Relaxed surfaces of IrTi2O6 (Pmma)

Miller indices refer to the conventional cell with roughly a = 6.4 Å, b = 3.0 Å, c = 19.3 Å. A slab's termination, or an adsorbate's site, needn't be the most stable one. Unless it was free, the lattice is the bulk crystal's, which may come from another functional.

A (001) slab with H added as an adsorbate (HIr8O48Ti16), relaxed in RPBE with the first 58 atoms held:
73
Lattice="6.1169 0 0 0 6.55 0 0 0 33.7901" pbc="T T F"
O 1.529 4.912 6.092
O 4.588 4.912 6.092
Ti 0 4.912 7.131
Ti 3.058 4.912 7.131
O 0 0.413 7.235
O 3.058 0.413 7.235
O 0 2.862 7.235
O 3.058 2.862 7.235
Ti 1.529 1.637 7.587
Ti 4.588 1.637 7.587
O 1.529 4.912 8.662
O 4.588 4.912 8.662
O 1.529 1.637 9.396
O 4.588 1.637 9.396
Ti 1.529 4.912 10.504
Ti 4.588 4.912 10.504
O 0 3.612 10.672
O 3.058 3.612 10.672
O 0 6.213 10.672
O 3.058 6.213 10.672
Ti 0 1.637 10.808
Ti 3.058 1.637 10.808
O 1.529 1.637 11.983
O 4.588 1.637 11.983
O 1.529 4.912 12.691
O 4.588 4.912 12.691
O 0 0.343 14.011
O 3.058 0.343 14.011
Ir 1.529 1.637 14.042
Ir 4.588 1.637 14.042
O 0 2.932 14.011
O 3.058 2.932 14.011
Ir 0 4.912 13.978
Ir 3.058 4.912 13.978
O 1.529 4.912 15.266
O 4.588 4.912 15.266
O 1.529 1.637 16.024
O 4.588 1.637 16.024
Ir 1.529 4.912 17.248
Ir 4.588 4.912 17.248
Ir 0 1.637 17.312
Ir 3.058 1.637 17.312
O 0 3.618 17.279
O 3.058 3.618 17.279
O 0 6.207 17.279
O 3.058 6.207 17.279
O 1.529 1.637 18.599
O 4.588 1.637 18.599
O 1.529 4.912 19.307
O 4.588 4.912 19.307
Ti 0 4.912 20.483
Ti 3.058 4.912 20.483
O 0 0.337 20.618
O 3.058 0.337 20.618
O 0 2.938 20.618
O 3.058 2.938 20.618
Ti 1.529 1.637 20.786
Ti 4.588 1.637 20.786
O 1.519 4.907 21.941
O 4.572 4.911 21.932
O 4.656 1.636 22.729
O 1.494 1.655 22.762
Ti 1.502 4.908 23.736
Ti 4.556 4.926 23.725
Ti 6.064 1.633 23.982
O 3.027 3.68 24.134
O 6.071 3.685 24.129
O 3.02 6.169 24.105
O 6.083 6.163 24.098
Ti 2.845 1.638 24.245
O 1.472 1.652 25.313
O 4.543 1.619 25.389
H 4.624 2.174 26.179

A (001) slab with H added as an adsorbate (HIr8O48Ti16), relaxed in RPBE with the first 58 atoms held:
73
Lattice="6.1169 0 0 0 6.55 0 0 0 33.7901" pbc="T T F"
O 1.529 4.912 6.092
O 4.588 4.912 6.092
Ti 0 4.912 7.131
Ti 3.058 4.912 7.131
O 0 0.413 7.235
O 3.058 0.413 7.235
O 0 2.862 7.235
O 3.058 2.862 7.235
Ti 1.529 1.637 7.587
Ti 4.588 1.637 7.587
O 1.529 4.912 8.662
O 4.588 4.912 8.662
O 1.529 1.637 9.396
O 4.588 1.637 9.396
Ti 1.529 4.912 10.504
Ti 4.588 4.912 10.504
O 0 3.612 10.672
O 3.058 3.612 10.672
O 0 6.213 10.672
O 3.058 6.213 10.672
Ti 0 1.637 10.808
Ti 3.058 1.637 10.808
O 1.529 1.637 11.983
O 4.588 1.637 11.983
O 1.529 4.912 12.691
O 4.588 4.912 12.691
O 0 0.343 14.011
O 3.058 0.343 14.011
Ir 1.529 1.637 14.042
Ir 4.588 1.637 14.042
O 0 2.932 14.011
O 3.058 2.932 14.011
Ir 0 4.912 13.978
Ir 3.058 4.912 13.978
O 1.529 4.912 15.266
O 4.588 4.912 15.266
O 1.529 1.637 16.024
O 4.588 1.637 16.024
Ir 1.529 4.912 17.248
Ir 4.588 4.912 17.248
Ir 0 1.637 17.312
Ir 3.058 1.637 17.312
O 0 3.618 17.279
O 3.058 3.618 17.279
O 0 6.207 17.279
O 3.058 6.207 17.279
O 1.529 1.637 18.599
O 4.588 1.637 18.599
O 1.529 4.912 19.307
O 4.588 4.912 19.307
Ti 0 4.912 20.483
Ti 3.058 4.912 20.483
O 0 0.337 20.618
O 3.058 0.337 20.618
O 0 2.938 20.618
O 3.058 2.938 20.618
Ti 1.529 1.637 20.786
Ti 4.588 1.637 20.786
O 1.529 4.914 21.924
O 4.588 4.919 21.938
O 1.529 1.637 22.731
O 4.588 1.619 22.73
Ti 1.529 4.9 23.715
Ti 4.588 4.92 23.732
Ti 3.135 1.644 24.09
Ti 6.041 1.644 24.09
O 0.001 3.655 24.092
O 3.058 3.655 24.092
O 0.009 6.141 24.125
O 3.05 6.141 24.125
O 4.588 1.625 25.241
O 1.529 1.655 25.383
H 1.529 1.033 26.125
